Relaxed structures from a DFT study of these cases:
- (benzene)(1,3-cyclohexadiene)ruthenium adsorbed on a full inhibitor layer of aniline (bound by aniline → C6H6N* + ½ H2; 4.5 per nm²) on bare TiN(100)
- the reaction [C6H6N]* + Ru(C6H6)(chd) → [C6H6N]Ru(C6H6)* + chd (Ru(C6H6)(chd) = (benzene)(1,3-cyclohexadiene)ruthenium) at a full inhibitor layer of aniline (bound by aniline → C6H6N* + ½ H2; 4.5 per nm²) on bare TiN(100)
- the reaction Ru(C6H6)(chd) → Ru(chd)* + C6H6* (Ru(C6H6)(chd) = (benzene)(1,3-cyclohexadiene)ruthenium) at a full inhibitor layer of aniline (bound by aniline → C6H6N* + ½ H2; 4.5 per nm²) on bare TiN(100)
- (benzene)(1,3-cyclohexadiene)ruthenium adsorbed on a full inhibitor layer of aniline (bound by aniline → C6H6N* + ½ H2; 4.5 per nm²), less one molecule per cell, on bare TiN(100)
- the reaction [C6H6N]* + Ru(C6H6)(chd) → [C6H6N]Ru(C6H6)* + chd (Ru(C6H6)(chd) = (benzene)(1,3-cyclohexadiene)ruthenium) at a full inhibitor layer of aniline (bound by aniline → C6H6N* + ½ H2; 4.5 per nm²), less one molecule per cell, on bare TiN(100)
- the reaction Ru(C6H6)(chd) → Ru(chd)* + C6H6* (Ru(C6H6)(chd) = (benzene)(1,3-cyclohexadiene)ruthenium) at a full inhibitor layer of aniline (bound by aniline → C6H6N* + ½ H2; 4.5 per nm²), less one molecule per cell, on bare TiN(100)

They can include metastable forms and reference structures, such as a clean host or a free molecule. Learned potentials proposed many of the starting structures, and made any amorphous part.

A slab (C42H42N87Ti80), relaxed in r2SCAN+rVV10 with the first 80 atoms held:
251
Lattice="13.3585 0 0 0 13.3585 0 0 0 27.5" pbc="T T F"
N 0 0 6
N 6.679 0 6
Ti 4.676 0.668 6
Ti 11.355 0.668 6
N 2.672 1.336 6
N 9.351 1.336 6
Ti 0.668 2.004 6
Ti 7.347 2.004 6
N 5.343 2.672 6
N 12.023 2.672 6
Ti 3.34 3.34 6
Ti 10.019 3.34 6
N 1.336 4.008 6
N 8.015 4.008 6
Ti 6.011 4.676 6
Ti 12.691 4.676 6
N 4.008 5.343 6
N 10.687 5.343 6
Ti 2.004 6.011 6
Ti 8.683 6.011 6
N 0 6.679 6
N 6.679 6.679 6
Ti 4.676 7.347 6
Ti 11.355 7.347 6
N 2.672 8.015 6
N 9.351 8.015 6
Ti 0.668 8.683 6
Ti 7.347 8.683 6
N 5.343 9.351 6
N 12.023 9.351 6
Ti 3.34 10.019 6
Ti 10.019 10.019 6
N 1.336 10.687 6
N 8.015 10.687 6
Ti 6.011 11.355 6
Ti 12.691 11.355 6
N 4.008 12.023 6
N 10.687 12.023 6
Ti 2.004 12.691 6
Ti 8.683 12.691 6
Ti 0 0 8.112
Ti 6.679 0 8.112
N 4.676 0.668 8.112
N 11.355 0.668 8.112
Ti 2.672 1.336 8.112
Ti 9.351 1.336 8.112
N 0.668 2.004 8.112
N 7.347 2.004 8.112
Ti 5.343 2.672 8.112
Ti 12.023 2.672 8.112
N 3.34 3.34 8.112
N 10.019 3.34 8.112
Ti 1.336 4.008 8.112
Ti 8.015 4.008 8.112
N 6.011 4.676 8.112
N 12.691 4.676 8.112
Ti 4.008 5.343 8.112
Ti 10.687 5.343 8.112
N 2.004 6.011 8.112
N 8.683 6.011 8.112
Ti 0 6.679 8.112
Ti 6.679 6.679 8.112
N 4.676 7.347 8.112
N 11.355 7.347 8.112
Ti 2.672 8.015 8.112
Ti 9.351 8.015 8.112
N 0.668 8.683 8.112
N 7.347 8.683 8.112
Ti 5.343 9.351 8.112
Ti 12.023 9.351 8.112
N 3.34 10.019 8.112
N 10.019 10.019 8.112
Ti 1.336 10.687 8.112
Ti 8.015 10.687 8.112
N 6.011 11.355 8.112
N 12.691 11.355 8.112
Ti 4.008 12.023 8.112
Ti 10.687 12.023 8.112
N 2.004 12.691 8.112
N 8.683 12.691 8.112
N -0.001 0.002 10.248
Ti 4.696 0.662 10.241
Ti 11.365 0.66 10.245
N 9.353 1.329 10.25
Ti 0.676 2.015 10.223
Ti 7.348 2.002 10.242
N 5.337 2.677 10.246
Ti 9.992 3.343 10.23
Ti 6.045 4.676 10.231
Ti 12.722 4.67 10.227
N 10.685 5.338 10.237
Ti 1.963 6.006 10.229
Ti 8.639 6 10.213
Ti 4.702 7.32 10.215
Ti 11.388 7.329 10.211
N 2.68 8.007 10.238
N 9.36 8.008 10.236
Ti 0.67 8.686 10.213
Ti 7.352 8.686 10.218
N 5.339 9.356 10.235
N 12.014 9.354 10.231
Ti 3.31 10.037 10.215
Ti 9.985 10.045 10.218
Ti 12.73 11.348 10.229
Ti 6.057 11.368 10.229
N 4.013 12.024 10.245
N 10.686 12.026 10.248
Ti 1.982 12.682 10.241
Ti 8.643 12.69 10.235
N 6.674 0.007 10.266
N 2.678 1.333 10.256
N 12.017 2.672 10.252
Ti 3.322 3.354 10.253
N 1.341 4.008 10.259
N 8.017 3.999 10.255
N 4.008 5.343 10.252
N -0.001 6.68 10.25
N 6.679 6.683 10.251
N 1.337 10.682 10.254
N 8.015 10.686 10.259
Ti 10.681 5.329 12.217
Ti 2.666 8.012 12.22
Ti 9.363 8.02 12.215
Ti 5.346 9.334 12.205
Ti 12.026 9.357 12.208
Ti 3.996 12.027 12.241
Ti 10.68 12.031 12.243
N 4.657 0.665 12.346
Ti 2.634 1.36 12.289
Ti 9.358 1.356 12.265
N 0.66 1.992 12.264
N 7.34 2.01 12.324
Ti 12.046 2.637 12.275
Ti 5.346 2.67 12.253
N 10.032 3.334 12.342
N 6.014 4.679 12.34
N 12.664 4.675 12.315
Ti 4.019 5.366 12.278
N 8.697 6.03 12.322
N 4.669 7.364 12.312
N 11.347 7.352 12.318
N 0.664 8.684 12.28
N 7.355 8.685 12.288
N 3.357 10.002 12.315
N 10.029 10.005 12.333
N 6.001 11.333 12.35
N 2.014 12.665 12.339
Ti 0 13.319 12.313
N 11.345 0.658 12.358
N 3.35 3.352 12.379
Ti 1.37 4.067 12.449
N 2.005 6.036 12.36
N 12.681 11.337 12.373
N 8.693 12.688 12.357
Ti 6.649 0.001 12.545
Ti 8.02 4.006 12.535
Ti 6.688 6.674 12.454
Ti 13.307 6.692 12.492
Ti 1.368 10.647 12.521
Ti 8.041 10.671 12.501
H 8.611 1.493 14.42
H 4.831 2.049 14.366
H 4.029 10.906 14.387
H 10.683 10.887 14.437
N 6.625 0.057 14.517
N 1.104 4.117 14.509
N 8.128 4.103 14.489
H 4.724 5.087 14.511
N 13.254 6.845 14.485
N 6.647 6.91 14.467
N 1.402 10.39 14.51
N 8.013 10.56 14.52
H 10.624 6.202 14.565
H 0.337 4.773 14.669
H 7.776 4.999 14.834
H 0.835 7.03 14.836
H 7.291 7.642 14.762
C 0.288 0.083 14.925
C 0.79 2.853 14.861
H 0.527 10.014 14.871
H 7.072 10.383 14.864
H 7.235 12.68 14.873
C 1.614 0.562 14.997
C 12.602 1.003 15.039
C 1.858 1.912 14.951
H 2.86 2.306 15.047
C 12.825 2.375 15.035
H 0.1 12.379 14.992
H 11.59 0.638 15.119
C 4.496 5.985 15.092
H 2.436 13.226 15.11
H 11.998 3.072 15.174
C 5.513 6.952 15.239
C 5.329 1.954 15.329
C 9.067 2.012 15.264
C 10.968 6.868 15.351
C 12.329 7.222 15.435
C 3.577 11.083 15.358
C 10.233 11.052 15.412
C 6.211 0.883 15.536
C 8.752 3.369 15.461
C 2.221 10.75 15.553
C 8.849 10.826 15.577
H 2.57 5.286 15.693
C 3.323 6.055 15.834
H 9.799 0.196 16.113
H 4.267 3.611 16.178
H 9.012 7.008 16.2
C 5.295 7.976 16.182
H 5.39 11.823 16.193
C 9.662 1.26 16.263
C 10.054 7.29 16.307
H 6.072 8.722 16.329
H 12.099 11.545 16.327
C 4.961 2.803 16.365
C 4.363 11.552 16.398
C 11.041 11.381 16.49
C 12.722 7.975 16.561
C 9.084 3.928 16.713
C 3.121 7.091 16.739
H 0.41 8.245 16.659
C 6.673 0.692 16.855
H 8.825 4.961 16.907
C 4.121 8.047 16.91
C 1.727 10.855 16.87
C 8.349 10.912 16.896
H 7.357 13.233 17.048
H 0.692 10.59 17.061
H 7.293 10.721 17.067
H 2.214 7.133 17.329
C 10.461 8.037 17.404
C 10.029 1.84 17.469
C 11.809 8.359 17.528
C 5.461 2.619 17.646
H 3.979 8.864 17.609
C 9.726 3.182 17.685
C 3.844 11.697 17.678
C 10.519 11.508 17.771
C 6.316 1.545 17.88
C 2.52 11.327 17.904
C 9.163 11.258 17.961
H 9.744 8.365 18.145
H 10.508 1.246 18.238
H 5.178 3.293 18.445
H 12.151 8.932 18.383
H 4.456 12.097 18.477
H 9.98 3.653 18.628
H 11.156 11.78 18.603
H 6.72 1.376 18.872
H 2.094 11.42 18.896
H 8.73 11.334 18.953

A slab (C48H48N87RuTi80), relaxed in r2SCAN+rVV10 with the first 80 atoms held:
264
Lattice="13.3585 0 0 0 13.3585 0 0 0 30" pbc="T T F"
N 0 0 6
N 6.679 0 6
Ti 4.676 0.668 6
Ti 11.355 0.668 6
N 2.672 1.336 6
N 9.351 1.336 6
Ti 0.668 2.004 6
Ti 7.347 2.004 6
N 5.343 2.672 6
N 12.023 2.672 6
Ti 3.34 3.34 6
Ti 10.019 3.34 6
N 1.336 4.008 6
N 8.015 4.008 6
Ti 6.011 4.676 6
Ti 12.691 4.676 6
N 4.008 5.343 6
N 10.687 5.343 6
Ti 2.004 6.011 6
Ti 8.683 6.011 6
N 0 6.679 6
N 6.679 6.679 6
Ti 4.676 7.347 6
Ti 11.355 7.347 6
N 2.672 8.015 6
N 9.351 8.015 6
Ti 0.668 8.683 6
Ti 7.347 8.683 6
N 5.343 9.351 6
N 12.023 9.351 6
Ti 3.34 10.019 6
Ti 10.019 10.019 6
N 1.336 10.687 6
N 8.015 10.687 6
Ti 6.011 11.355 6
Ti 12.691 11.355 6
N 4.008 12.023 6
N 10.687 12.023 6
Ti 2.004 12.691 6
Ti 8.683 12.691 6
Ti 0 0 8.112
Ti 6.679 0 8.112
N 4.676 0.668 8.112
N 11.355 0.668 8.112
Ti 2.672 1.336 8.112
Ti 9.351 1.336 8.112
N 0.668 2.004 8.112
N 7.347 2.004 8.112
Ti 5.343 2.672 8.112
Ti 12.023 2.672 8.112
N 3.34 3.34 8.112
N 10.019 3.34 8.112
Ti 1.336 4.008 8.112
Ti 8.015 4.008 8.112
N 6.011 4.676 8.112
N 12.691 4.676 8.112
Ti 4.008 5.343 8.112
Ti 10.687 5.343 8.112
N 2.004 6.011 8.112
N 8.683 6.011 8.112
Ti 0 6.679 8.112
Ti 6.679 6.679 8.112
N 4.676 7.347 8.112
N 11.355 7.347 8.112
Ti 2.672 8.015 8.112
Ti 9.351 8.015 8.112
N 0.668 8.683 8.112
N 7.347 8.683 8.112
Ti 5.343 9.351 8.112
Ti 12.023 9.351 8.112
N 3.34 10.019 8.112
N 10.019 10.019 8.112
Ti 1.336 10.687 8.112
Ti 8.015 10.687 8.112
N 6.011 11.355 8.112
N 12.691 11.355 8.112
Ti 4.008 12.023 8.112
Ti 10.687 12.023 8.112
N 2.004 12.691 8.112
N 8.683 12.691 8.112
N 0 0.001 10.247
Ti 4.701 0.656 10.248
Ti 11.357 0.655 10.241
N 9.354 1.327 10.245
Ti 0.679 2.005 10.21
Ti 7.354 2 10.245
N 12.018 2.671 10.237
Ti 9.99 3.337 10.213
Ti 3.324 3.358 10.243
Ti 6.048 4.688 10.236
Ti 12.72 4.679 10.213
N 10.684 5.339 10.23
Ti 1.973 6.011 10.218
Ti 8.636 5.998 10.207
N 13.354 6.689 10.246
Ti 4.697 7.31 10.222
Ti 11.371 7.34 10.201
N 9.356 8.01 10.231
Ti 0.678 8.687 10.212
Ti 7.348 8.673 10.218
N 5.341 9.353 10.234
N 12.016 9.358 10.226
Ti 3.313 10.035 10.22
Ti 9.982 10.049 10.216
Ti 6.059 11.37 10.231
Ti 12.733 11.35 10.23
N 4.015 12.022 10.244
N 10.686 12.025 10.246
Ti 1.988 12.679 10.238
Ti 8.641 12.694 10.241
N 6.675 0.008 10.271
N 2.683 1.333 10.251
N 5.341 2.678 10.257
N 1.337 4.008 10.267
N 8.014 3.998 10.259
N 4.006 5.338 10.279
N 6.678 6.68 10.267
N 2.683 8.009 10.255
N 1.34 10.684 10.254
N 8.014 10.685 10.258
Ti 12.029 2.632 12.242
Ti 5.351 2.676 12.25
Ti 10.688 5.336 12.202
Ti 9.361 8.015 12.21
Ti 5.356 9.335 12.199
Ti 12.019 9.361 12.201
Ti 3.998 12.023 12.243
Ti 10.688 12.034 12.242
Ti 2.642 1.363 12.27
Ti 9.366 1.35 12.272
N 0.661 2.001 12.259
N 7.341 2.021 12.331
N 10.051 3.324 12.298
N 12.651 4.698 12.302
Ti 4.004 5.337 12.349
N 1.987 6.035 12.283
N 8.707 6.015 12.295
N 4.683 7.354 12.303
N 11.341 7.358 12.323
Ti 2.683 8.028 12.27
N 0.669 8.69 12.274
N 7.353 8.681 12.285
N 3.358 10 12.33
N 10.025 10.005 12.321
N 2.015 12.672 12.339
Ti 0.006 13.331 12.298
N 4.667 0.669 12.374
N 11.352 0.659 12.359
N 3.35 3.326 12.365
Ti 1.324 4.054 12.433
N 6.018 4.685 12.397
Ti 13.303 6.721 12.42
N 6.004 11.33 12.355
N 12.682 11.343 12.381
N 8.694 12.689 12.363
Ti 8.056 4.012 12.504
Ti 6.707 6.672 12.547
Ti 1.362 10.656 12.504
Ti 8.048 10.673 12.492
Ti 6.638 0.004 12.563
H 8.529 1.447 14.303
H 10.731 10.74 14.32
H 4.931 5.889 14.4
H 4.019 10.825 14.368
N 6.692 0.017 14.542
N 8.432 4.097 14.456
N 0.71 4.226 14.502
Ru 2.043 5.815 14.466
N 0.143 7.071 14.476
N 6.916 7.061 14.523
H 7.215 8.035 14.484
N 1.372 10.44 14.52
N 8.061 10.55 14.53
H 13.135 4.619 14.563
H 11.014 5.967 14.611
H 0.736 7.897 14.553
H 3.946 8.182 14.553
H 4.537 1.58 14.77
H 8.337 5.036 14.831
H 7.454 12.741 14.782
C 0.667 2.917 14.901
H 0.453 10.208 14.892
H 7.118 10.491 14.909
C 0.521 0.122 15.001
C 1.774 0.763 15.044
C 1.846 2.138 14.982
C 12.779 2.279 15.037
H 2.791 2.659 14.968
C 4.043 6.07 14.997
H 0.469 12.405 15.047
H 11.766 0.399 15.121
C 12.725 0.888 15.057
C 9.147 1.876 15.093
H 11.867 2.868 15.133
C 3.484 7.398 15.148
H 2.676 0.17 15.152
C 10.343 10.912 15.318
C 9.014 3.254 15.36
C 11.273 6.635 15.429
C 3.594 10.997 15.352
C 12.552 7.198 15.501
H 6.369 4.623 15.611
C 2.218 10.768 15.554
C 8.96 10.751 15.55
C 6.207 0.602 15.69
C 5.057 1.406 15.708
H 3.859 4.052 15.78
C 3.46 5.055 15.789
H 9.757 13.316 15.802
C 6.788 6.728 15.862
C 9.726 1.019 16.016
H 12.268 11.367 16.11
H 9.291 6.602 16.245
H 5.484 11.499 16.201
C 6.511 5.428 16.321
C 11.22 11.226 16.343
C 10.303 6.962 16.368
C 4.434 11.329 16.404
C 3.088 7.773 16.518
H 7.173 8.738 16.505
C 9.487 3.707 16.61
C 2.335 5.514 16.577
C 12.847 8.006 16.613
H 0.489 8.412 16.7
C 6.951 7.731 16.838
C 6.837 0.365 16.93
C 4.537 1.875 16.91
H 3.607 2.428 16.92
H 9.356 4.744 16.878
H 3.347 8.748 16.909
C 1.743 10.913 16.875
C 8.541 10.86 16.896
H 7.734 13.124 16.948
H 1.722 4.758 17.058
H 0.69 10.741 17.075
H 7.487 10.741 17.129
C 10.232 1.493 17.218
C 2.498 6.817 17.245
C 10.09 2.847 17.509
C 10.603 7.772 17.454
C 11.896 8.265 17.584
C 6.435 5.153 17.679
C 10.777 11.374 17.65
C 3.946 11.469 17.696
H 10.699 0.815 17.92
C 9.426 11.17 17.914
C 2.587 11.258 17.917
H 6.235 4.134 17.991
C 6.337 0.868 18.114
C 5.165 1.617 18.121
C 6.866 7.454 18.189
H 9.832 8.021 18.172
H 2.215 6.945 18.283
H 12.158 8.888 18.431
H 11.468 11.629 18.444
H 10.444 3.242 18.455
H 4.606 11.75 18.506
C 6.612 6.155 18.626
H 7.001 8.256 18.906
H 9.05 11.269 18.927
H 2.178 11.365 18.915
H 6.864 0.663 19.04
H 4.744 1.991 19.047
H 6.552 5.93 19.683
